Relaxed structures: amorphous Ho0.7Si0.3O1.41N0.16 on 4H-SiC

The learned potential PET-MAD made the insulator by melting and quenching. DFT then relaxed each cell, the stacks only partly.

A periodic stack with two interfaces, and hydrogen caps where the channel is cut (C120H24Ho28N8O66Si132), relaxed in r2SCAN:
378
Lattice="9.2284 5.328 0 -9.2284 5.328 0 0 0 46.2802" pbc="T T T"
Si -0.02 0.025 0.034
Si -4.558 2.677 0.041
Si -6.16 5.298 0.012
Si -1.516 2.672 0.133
Si 6.162 5.343 0.052
Si 1.566 7.971 0.128
C 4.62 4.43 0.543
C -3.053 7.119 0.543
C 0.04 1.792 0.631
C -1.543 4.448 0.615
C 7.696 4.444 0.628
C -4.585 4.467 0.624
C 1.559 4.471 0.565
C -6.157 7.099 0.581
C 0.004 7.085 0.589
C 1.506 9.771 0.647
C -3.052 1.774 0.687
C 3.117 7.102 0.664
Si -3.077 1.776 2.548
Si 0.015 1.778 2.523
Si -7.7 4.445 2.532
Si -1.543 4.446 2.508
Si 1.544 4.448 2.476
Si 4.612 4.435 2.481
Si -4.604 4.45 2.502
Si -6.152 7.102 2.489
Si -3.074 7.105 2.468
Si -0.003 7.095 2.5
Si 3.084 7.096 2.526
Si -1.537 9.764 2.518
C -1.538 0.888 3.142
C 1.538 0.888 3.142
C -6.152 3.552 3.142
C -3.076 3.552 3.142
C 0 3.552 3.142
C 3.076 3.552 3.142
C 6.152 3.552 3.142
C -4.614 6.216 3.142
C -1.538 6.216 3.142
C 1.538 6.216 3.142
C 4.614 6.216 3.142
C 0 8.88 3.142
Si -1.538 0.888 5.036
Si 1.538 0.888 5.036
Si -6.152 3.552 5.036
Si -3.076 3.552 5.036
Si 0 3.552 5.036
Si 3.076 3.552 5.036
Si 6.152 3.552 5.036
Si -4.614 6.216 5.036
Si -1.538 6.216 5.036
Si 1.538 6.216 5.036
Si 4.614 6.216 5.036
Si 0 8.88 5.036
C -3.076 1.776 5.666
C 0 1.776 5.666
C 3.076 1.776 5.666
C -7.69 4.44 5.666
C -4.614 4.44 5.666
C -1.538 4.44 5.666
C 1.538 4.44 5.666
C 4.614 4.44 5.666
C 7.69 4.44 5.666
C -3.076 7.104 5.666
C 0 7.104 5.666
C 3.076 7.104 5.666
Si -3.076 1.776 7.554
Si 0 1.776 7.554
Si 3.076 1.776 7.554
Si -7.69 4.44 7.554
Si -4.614 4.44 7.554
Si -1.538 4.44 7.554
Si 1.538 4.44 7.554
Si 4.614 4.44 7.554
Si 7.69 4.44 7.554
Si -3.076 7.104 7.554
Si 0 7.104 7.554
Si 3.076 7.104 7.554
C 0 0 8.178
C -4.614 2.664 8.178
C -1.538 2.664 8.178
C 1.538 2.664 8.178
C 4.614 2.664 8.178
C -6.152 5.328 8.178
C -3.076 5.328 8.178
C 0 5.328 8.178
C 3.076 5.328 8.178
C 6.152 5.328 8.178
C -1.538 7.992 8.178
C 1.538 7.992 8.178
Si 0 0 10.071
Si -4.614 2.664 10.071
Si -1.538 2.664 10.071
Si 1.538 2.664 10.071
Si 4.614 2.664 10.071
Si -6.152 5.328 10.071
Si -3.076 5.328 10.071
Si 0 5.328 10.071
Si 3.076 5.328 10.071
Si 6.152 5.328 10.071
Si -1.538 7.992 10.071
Si 1.538 7.992 10.071
C -3.076 1.776 10.702
C 0 1.776 10.702
C 3.076 1.776 10.702
C -7.69 4.44 10.702
C -4.614 4.44 10.702
C -1.538 4.44 10.702
C 1.538 4.44 10.702
C 4.614 4.44 10.702
C 7.69 4.44 10.702
C -3.076 7.104 10.702
C 0 7.104 10.702
C 3.076 7.104 10.702
H -3.076 1.776 11.772
H 0 1.776 11.772
H 3.076 1.776 11.772
H -7.69 4.44 11.772
H -4.614 4.44 11.772
H -1.538 4.44 11.772
H 1.538 4.44 11.772
H 4.614 4.44 11.772
H 7.69 4.44 11.772
H -3.076 7.104 11.772
H 0 7.104 11.772
H 3.076 7.104 11.772
H -3.076 1.776 15.632
H 0 1.776 15.632
H 3.076 1.776 15.632
H -7.69 4.44 15.632
H -4.614 4.44 15.632
H -1.538 4.44 15.632
H 1.538 4.44 15.632
H 4.614 4.44 15.632
H 7.69 4.44 15.632
H -3.076 7.104 15.632
H 0 7.104 15.632
H 3.076 7.104 15.632
C -3.076 1.776 16.702
C 0 1.776 16.702
C 3.076 1.776 16.702
C -7.69 4.44 16.702
C -4.614 4.44 16.702
C -1.538 4.44 16.702
C 1.538 4.44 16.702
C 4.614 4.44 16.702
C 7.69 4.44 16.702
C -3.076 7.104 16.702
C 0 7.104 16.702
C 3.076 7.104 16.702
Si 0 0 17.333
Si -4.614 2.664 17.333
Si -1.538 2.664 17.333
Si 1.538 2.664 17.333
Si 4.614 2.664 17.333
Si -6.152 5.328 17.333
Si -3.076 5.328 17.333
Si 0 5.328 17.333
Si 3.076 5.328 17.333
Si 6.152 5.328 17.333
Si -1.538 7.992 17.333
Si 1.538 7.992 17.333
C 0 0 19.227
C -4.614 2.664 19.227
C -1.538 2.664 19.227
C 1.538 2.664 19.227
C 4.614 2.664 19.227
C -6.152 5.328 19.227
C -3.076 5.328 19.227
C 0 5.328 19.227
C 3.076 5.328 19.227
C 6.152 5.328 19.227
C -1.538 7.992 19.227
C 1.538 7.992 19.227
Si -3.076 1.776 19.85
Si 0 1.776 19.85
Si 3.076 1.776 19.85
Si -7.69 4.44 19.85
Si -4.614 4.44 19.85
Si -1.538 4.44 19.85
Si 1.538 4.44 19.85
Si 4.614 4.44 19.85
Si 7.69 4.44 19.85
Si -3.076 7.104 19.85
Si 0 7.104 19.85
Si 3.076 7.104 19.85
C -3.076 1.776 21.738
C 0 1.776 21.738
C 3.076 1.776 21.738
C -7.69 4.44 21.738
C -4.614 4.44 21.738
C -1.538 4.44 21.738
C 1.538 4.44 21.738
C 4.614 4.44 21.738
C 7.69 4.44 21.738
C -3.076 7.104 21.738
C 0 7.104 21.738
C 3.076 7.104 21.738
Si -1.538 0.888 22.369
Si 1.538 0.888 22.369
Si -6.152 3.552 22.369
Si -3.076 3.552 22.369
Si 0 3.552 22.369
Si 3.076 3.552 22.369
Si 6.152 3.552 22.369
Si -4.614 6.216 22.369
Si -1.538 6.216 22.369
Si 1.538 6.216 22.369
Si 4.614 6.216 22.369
Si 0 8.88 22.369
C -1.538 0.888 24.262
C 1.538 0.888 24.262
C -6.152 3.552 24.262
C -3.076 3.552 24.262
C 0 3.552 24.262
C 3.076 3.552 24.262
C 6.152 3.552 24.262
C -4.614 6.216 24.262
C -1.538 6.216 24.262
C 1.538 6.216 24.262
C 4.614 6.216 24.262
C 0 8.88 24.262
Si 0.002 1.766 24.887
Si -7.688 4.44 24.919
Si -4.616 4.441 24.904
Si -1.534 4.445 24.862
Si 1.54 4.446 24.901
Si 4.623 4.434 24.897
Si -6.159 7.089 24.926
Si -3.083 7.109 24.9
Si -0.007 7.101 24.875
Si 3.083 7.104 24.891
Si 6.14 7.105 24.873
Si -1.539 9.76 24.917
C -1.53 4.446 26.734
C -0.031 7.092 26.736
C -3.1 1.791 26.764
C -0.013 1.753 26.764
C -4.603 4.444 26.828
C 4.64 4.421 26.791
C 1.552 4.455 26.811
C -3.106 7.111 26.79
C 3.089 7.101 26.765
C 1.54 9.743 26.827
C -6.186 7.064 26.863
C -1.544 9.751 26.854
Si -1.531 2.674 27.275
Si 1.486 2.67 27.42
Si -3.052 5.345 27.389
Si -0.002 5.336 27.362
Si 3.13 5.33 27.411
Si 6.155 5.351 27.384
Si 1.514 7.936 27.39
Si -1.548 7.952 27.424
Si 4.58 8.006 27.441
Si 4.575 2.649 27.479
Si -6.153 5.258 27.483
Si 0.008 10.634 27.503
O -1.675 2.689 28.938
O 1.322 2.721 29.029
O 3.353 5.341 29.017
O -2.835 5.434 29.023
O 1.497 7.699 28.953
O 4.428 2.657 29.101
O -0.182 5.372 29.063
O 6.168 5.679 29.078
O -1.538 7.7 29.082
O 0.005 10.624 29.102
O -6.033 5.069 29.217
N -4.51 2.747 29.257
Si -3.008 1.966 29.607
Si -1.55 6.181 29.759
Si -5.444 3.873 30.347
Ho 2.608 1.703 30.436
Ho 2.184 6.354 30.433
Ho 4.753 4.224 30.717
Ho -0.044 3.531 30.753
O -2.427 1.858 31.1
O 1.98 4.233 31.131
Ho 8.286 5.327 31.051
O 2.51 8.467 31.137
N -1.461 5.899 31.389
O 0.649 1.594 31.486
N -4.59 4.425 31.686
O 4.077 2.433 31.815
O 6.558 4.202 31.841
O 3.926 5.956 31.941
Ho -3.695 6.222 32.484
Ho 5.302 7.58 32.72
O 0.194 3.7 33.016
Ho 1.332 8.561 33.038
N -0.12 10.12 33.075
Ho 2.453 4.482 33.238
Ho -0.826 5.502 33.489
O 1.268 6.365 33.663
O -2.129 1.429 33.829
Ho 0.162 1.669 33.792
Ho 7.129 4.229 34.003
O -2.855 4.78 34.137
O 2.256 2.552 34.523
O 4.424 4.042 34.558
O -4.641 6.623 34.579
N -1.396 7.45 34.698
O 4.63 7.893 34.721
Si 3.785 2.635 35.116
Ho -5.405 4.469 35.116
O 1.837 8.943 35.08
Ho -2.839 1.974 35.834
Ho 0.465 7.292 35.792
O -0.418 5.071 36.023
Ho -2.697 5.893 36.017
O -0.434 2.212 36.229
O 7.009 5.143 36.208
O 3.933 2.725 36.747
O -4.721 5.205 36.941
Si -0.575 3.711 36.977
O -2.226 3.723 37.255
Ho 5.256 4.502 37.424
O -0.307 8.433 37.472
O 5.123 6.67 37.577
Ho 8.604 5.527 37.746
O -2.792 7.278 37.816
O 0.363 3.845 38.27
Ho -4.911 6.636 38.531
Si -1.503 8.016 38.48
O 7.077 4.152 38.871
Ho -3.351 2.667 39.109
O -1.604 1.474 39.184
O 4.218 3.688 39.308
O -3.764 5.067 39.635
O 0.45 10.276 39.649
O -0.866 7.106 39.67
O 2.245 1.57 39.853
Ho 1.35 3.542 40.109
O -6.097 4.543 40.34
Si -7.475 5.437 40.456
O 5.089 6.002 40.519
Si 4.429 4.482 40.722
Ho 7.405 5.269 40.827
Si -4.571 4.811 41.028
Si -0.749 7.071 41.289
O 2.931 4.581 41.405
O -3.76 3.498 41.625
O 5.502 3.841 41.755
O -1.137 8.605 41.806
O 0.202 3.834 41.874
O -1.809 6.045 41.948
O -7.893 5.532 42.041
O -4.705 6.106 42.016
O 0.699 6.879 41.978
N -2.031 1.403 42.487
O 2.927 8.352 42.619
Ho 4.863 6.806 42.788
Ho -1.777 4.021 42.99
Ho 0.63 8.945 43.098
Ho 1.484 5.111 43.165
Ho -3.011 7.468 43.182
Ho -6.419 6.773 43.336
Si -1.6 1.01 44.024
Si 3.242 8.781 44.129
O -2.917 5.391 44.513
O 3.164 5.458 44.526
O -4.7 7.811 44.543
N -4.573 2.718 44.623
O 1.612 2.773 44.561
N -6.291 5.055 44.587
O -0.115 5.18 44.576
O 8.969 5.468 44.582
O -1.381 8.118 44.561
O 6.313 5.54 44.669
O -1.483 2.512 44.751
O 1.763 8.023 44.758
Si 1.562 2.709 46.2
Si -3.054 5.342 46.151
Si -0.016 5.3 46.209
Si 3.11 5.367 46.169
Si -4.621 7.961 46.19
Si -1.497 8.012 46.199

A periodic stack with two interfaces, and hydrogen caps where the channel is cut (C120H24Ho28N8O66Si132), relaxed in r2SCAN:
378
Lattice="9.2284 5.328 0 -9.2284 5.328 0 0 0 45.9953" pbc="T T T"
Si 3.024 5.346 0.032
Si 9.193 5.34 0.041
Si 1.55 7.995 0.013
Si 0.001 5.348 0.077
Si -1.503 8.008 0.053
C -4.62 4.442 0.503
C -3.063 1.777 0.61
C -0.01 1.79 0.624
C 3.06 1.794 0.612
C 1.524 4.443 0.646
C -7.697 4.458 0.59
C -1.538 4.458 0.602
C 4.59 4.463 0.558
C 7.661 4.453 0.643
C -3.08 7.125 0.588
C 0.01 7.112 0.679
C 3.076 7.101 0.656
Si -3.071 1.773 2.502
Si -0.001 1.778 2.51
Si 3.073 1.775 2.501
Si -7.688 4.443 2.499
Si -4.614 4.441 2.459
Si -1.541 4.444 2.504
Si 1.537 4.438 2.528
Si 4.611 4.446 2.495
Si 7.68 4.444 2.52
Si -3.079 7.103 2.493
Si 0.002 7.104 2.539
Si 3.077 7.103 2.526
C -1.538 0.888 3.142
C 1.538 0.888 3.142
C -6.152 3.552 3.142
C -3.076 3.552 3.142
C 0 3.552 3.142
C 3.076 3.552 3.142
C 6.152 3.552 3.142
C -4.614 6.216 3.142
C -1.538 6.216 3.142
C 1.538 6.216 3.142
C 4.614 6.216 3.142
C 0 8.88 3.142
Si -1.538 0.888 5.036
Si 1.538 0.888 5.036
Si -6.152 3.552 5.036
Si -3.076 3.552 5.036
Si 0 3.552 5.036
Si 3.076 3.552 5.036
Si 6.152 3.552 5.036
Si -4.614 6.216 5.036
Si -1.538 6.216 5.036
Si 1.538 6.216 5.036
Si 4.614 6.216 5.036
Si 0 8.88 5.036
C -3.076 1.776 5.666
C 0 1.776 5.666
C 3.076 1.776 5.666
C -7.69 4.44 5.666
C -4.614 4.44 5.666
C -1.538 4.44 5.666
C 1.538 4.44 5.666
C 4.614 4.44 5.666
C 7.69 4.44 5.666
C -3.076 7.104 5.666
C 0 7.104 5.666
C 3.076 7.104 5.666
Si -3.076 1.776 7.554
Si 0 1.776 7.554
Si 3.076 1.776 7.554
Si -7.69 4.44 7.554
Si -4.614 4.44 7.554
Si -1.538 4.44 7.554
Si 1.538 4.44 7.554
Si 4.614 4.44 7.554
Si 7.69 4.44 7.554
Si -3.076 7.104 7.554
Si 0 7.104 7.554
Si 3.076 7.104 7.554
C 0 0 8.178
C -4.614 2.664 8.178
C -1.538 2.664 8.178
C 1.538 2.664 8.178
C 4.614 2.664 8.178
C -6.152 5.328 8.178
C -3.076 5.328 8.178
C 0 5.328 8.178
C 3.076 5.328 8.178
C 6.152 5.328 8.178
C -1.538 7.992 8.178
C 1.538 7.992 8.178
Si 0 0 10.071
Si -4.614 2.664 10.071
Si -1.538 2.664 10.071
Si 1.538 2.664 10.071
Si 4.614 2.664 10.071
Si -6.152 5.328 10.071
Si -3.076 5.328 10.071
Si 0 5.328 10.071
Si 3.076 5.328 10.071
Si 6.152 5.328 10.071
Si -1.538 7.992 10.071
Si 1.538 7.992 10.071
C -3.076 1.776 10.702
C 0 1.776 10.702
C 3.076 1.776 10.702
C -7.69 4.44 10.702
C -4.614 4.44 10.702
C -1.538 4.44 10.702
C 1.538 4.44 10.702
C 4.614 4.44 10.702
C 7.69 4.44 10.702
C -3.076 7.104 10.702
C 0 7.104 10.702
C 3.076 7.104 10.702
H -3.076 1.776 11.772
H 0 1.776 11.772
H 3.076 1.776 11.772
H -7.69 4.44 11.772
H -4.614 4.44 11.772
H -1.538 4.44 11.772
H 1.538 4.44 11.772
H 4.614 4.44 11.772
H 7.69 4.44 11.772
H -3.076 7.104 11.772
H 0 7.104 11.772
H 3.076 7.104 11.772
H -3.076 1.776 15.632
H 0 1.776 15.632
H 3.076 1.776 15.632
H -7.69 4.44 15.632
H -4.614 4.44 15.632
H -1.538 4.44 15.632
H 1.538 4.44 15.632
H 4.614 4.44 15.632
H 7.69 4.44 15.632
H -3.076 7.104 15.632
H 0 7.104 15.632
H 3.076 7.104 15.632
C -3.076 1.776 16.702
C 0 1.776 16.702
C 3.076 1.776 16.702
C -7.69 4.44 16.702
C -4.614 4.44 16.702
C -1.538 4.44 16.702
C 1.538 4.44 16.702
C 4.614 4.44 16.702
C 7.69 4.44 16.702
C -3.076 7.104 16.702
C 0 7.104 16.702
C 3.076 7.104 16.702
Si 0 0 17.333
Si -4.614 2.664 17.333
Si -1.538 2.664 17.333
Si 1.538 2.664 17.333
Si 4.614 2.664 17.333
Si -6.152 5.328 17.333
Si -3.076 5.328 17.333
Si 0 5.328 17.333
Si 3.076 5.328 17.333
Si 6.152 5.328 17.333
Si -1.538 7.992 17.333
Si 1.538 7.992 17.333
C 0 0 19.227
C -4.614 2.664 19.227
C -1.538 2.664 19.227
C 1.538 2.664 19.227
C 4.614 2.664 19.227
C -6.152 5.328 19.227
C -3.076 5.328 19.227
C 0 5.328 19.227
C 3.076 5.328 19.227
C 6.152 5.328 19.227
C -1.538 7.992 19.227
C 1.538 7.992 19.227
Si -3.076 1.776 19.85
Si 0 1.776 19.85
Si 3.076 1.776 19.85
Si -7.69 4.44 19.85
Si -4.614 4.44 19.85
Si -1.538 4.44 19.85
Si 1.538 4.44 19.85
Si 4.614 4.44 19.85
Si 7.69 4.44 19.85
Si -3.076 7.104 19.85
Si 0 7.104 19.85
Si 3.076 7.104 19.85
C -3.076 1.776 21.738
C 0 1.776 21.738
C 3.076 1.776 21.738
C -7.69 4.44 21.738
C -4.614 4.44 21.738
C -1.538 4.44 21.738
C 1.538 4.44 21.738
C 4.614 4.44 21.738
C 7.69 4.44 21.738
C -3.076 7.104 21.738
C 0 7.104 21.738
C 3.076 7.104 21.738
Si -1.538 0.888 22.369
Si 1.538 0.888 22.369
Si -6.152 3.552 22.369
Si -3.076 3.552 22.369
Si 0 3.552 22.369
Si 3.076 3.552 22.369
Si 6.152 3.552 22.369
Si -4.614 6.216 22.369
Si -1.538 6.216 22.369
Si 1.538 6.216 22.369
Si 4.614 6.216 22.369
Si 0 8.88 22.369
C -1.538 0.888 24.262
C 1.538 0.888 24.262
C -6.152 3.552 24.262
C -3.076 3.552 24.262
C 0 3.552 24.262
C 3.076 3.552 24.262
C 6.152 3.552 24.262
C -4.614 6.216 24.262
C -1.538 6.216 24.262
C 1.538 6.216 24.262
C 4.614 6.216 24.262
C 0 8.88 24.262
Si -7.69 4.44 24.845
Si 0.008 1.779 24.922
Si -4.614 4.436 24.902
Si -1.543 4.428 24.921
Si 1.539 4.436 24.907
Si 4.604 4.44 24.91
Si 7.69 4.444 24.899
Si -6.149 7.097 24.908
Si -3.072 7.101 24.893
Si -0.003 7.092 24.872
Si 3.083 7.109 24.887
Si 6.159 7.099 24.905
C 0.001 7.061 26.741
C 1.538 9.755 26.694
C -4.614 4.42 26.816
C -1.551 4.394 26.847
C 1.542 4.439 26.817
C 4.574 4.439 26.822
C -6.127 7.071 26.825
C -3.055 7.094 26.77
C 3.088 7.14 26.789
C 6.175 7.072 26.79
C -1.53 9.77 26.792
C 0.046 1.774 26.853
Si 1.497 7.995 27.295
Si -4.555 2.635 27.443
Si -6.18 5.277 27.374
Si -3.081 5.326 27.434
Si -0.018 5.301 27.415
Si 6.139 5.296 27.449
Si 3.037 5.396 27.409
Si -4.577 7.971 27.418
Si -1.504 7.986 27.39
Si 0.034 10.623 27.37
Si -1.526 2.59 27.508
Si 1.614 2.674 27.5
O 1.349 8.143 28.933
O -8.912 5.193 29.02
O -0.071 5.256 29.049
O -1.422 7.973 28.984
O -4.412 2.604 29.092
O 1.797 2.736 29.142
O -6.367 5.036 29.068
O 6.03 5.254 29.058
O -3.2 5.369 29.076
O 2.883 5.647 29.083
O -4.479 7.964 29.055
O -1.488 2.347 29.152
Si 1.561 9.533 29.83
Ho 0.232 1.722 30.424
Ho -4.639 4.387 30.416
Si 2.725 6.752 30.435
Ho -2.703 7.177 30.363
Ho 3.721 3.842 30.466
Si 0.092 5.273 30.647
Ho 6.049 6.632 30.624
O 2.751 8.394 30.768
O 1.292 6.283 31.038
O 3.963 6.021 31.213
O 0.35 3.803 31.302
O -8.103 4.913 31.272
O 5.956 3.776 31.414
O -1.3 5.713 31.4
O -4.567 6.325 31.425
O -1.395 1.679 31.897
O -3.647 3.458 32.13
O 3.325 2.924 32.52
Ho -1.554 3.753 32.554
Si -4.924 6.946 32.893
Si 6.264 3.697 33.019
Ho 0.817 9.563 33.394
O -1.393 9.169 33.539
O 5.591 5.005 33.711
O 2.346 6.019 33.724
N -3.517 7.541 33.673
O -5.659 5.805 33.799
Ho -4.54 3.994 34.24
Ho 3.444 4.351 34.243
O 2.629 8.573 34.391
O -2.199 4.624 34.485
O 0.296 0.56 34.623
O 0.352 7.514 34.699
Si 1.941 7.131 34.787
Ho 7.344 5.574 35.058
Ho -1.731 6.82 35.06
O 1.799 3.551 35.508
O -3.197 1.919 35.626
Ho 1.51 1.562 36.141
O 4.591 4.461 36.153
O 2.463 6.567 36.26
O -4.281 4.438 36.403
Ho -2.201 3.798 36.563
O -2.809 7.922 36.873
N -0.933 5.625 36.963
Ho 1.166 4.9 37.076
N 8.151 5.236 37.236
Ho 4.589 6.501 37.204
O -0.232 2.565 37.252
Si 4.935 3.282 37.255
N 3.698 2.154 37.659
O -7.559 5.098 37.681
Ho -5.382 5.132 38.025
Si -1.097 1.396 38.085
O -2.573 2.081 38.346
Si 0.206 9.978 38.322
O 5.141 4.447 38.541
Ho -1.565 7.048 38.466
O 3.763 7.95 38.724
O 2.196 5.2 39.017
N 0.045 8.473 39.092
N -0.286 0.73 39.46
O -3.704 5.011 39.499
Ho 3.408 3.458 39.747
O -3.35 7.615 39.898
Ho 2.085 7.132 40.03
Ho 6.908 4.446 40.131
Ho -3.745 2.648 40.264
O 1.979 2.073 40.656
Si -3.444 6.141 40.655
Si 0.484 1.46 40.84
O 6.17 6.102 41.287
O -1.98 6.078 41.372
O -0.499 2.564 41.54
O 3.697 7.483 41.453
O 3.975 3.895 41.801
O -4.609 6.199 41.801
O -8.622 5.597 41.943
O -3.064 3.605 41.971
O -1.726 9.115 42.019
O 1.205 6.292 42.105
Ho -1.278 4.426 42.8
Ho 4.447 5.831 42.782
Ho 2.877 2.091 42.917
Ho -1.487 1.047 42.988
Ho 0.192 9.033 43.044
Ho -2.938 7.552 43.108
Ho -4.63 4.26 43.265
Si 1.433 6.289 43.707
N -2.928 5.417 44.148
O -1.492 2.728 44.332
O 1.504 2.738 44.342
O 4.542 2.685 44.321
O 2.784 5.441 44.306
O 6.115 5.387 44.266
O -6.208 5.503 44.256
O 4.598 7.732 44.342
N 1.551 7.839 44.308
O 9.059 5.311 44.405
O 0.16 5.424 44.374
O -1.35 8.042 44.416
Si 6.144 5.343 45.934
Si -6.184 5.374 45.917
Si -3.041 5.362 45.853
Si -1.533 2.687 45.98
Si 1.512 2.679 45.961
Si 4.588 2.671 45.975
Si 4.613 7.934 45.971
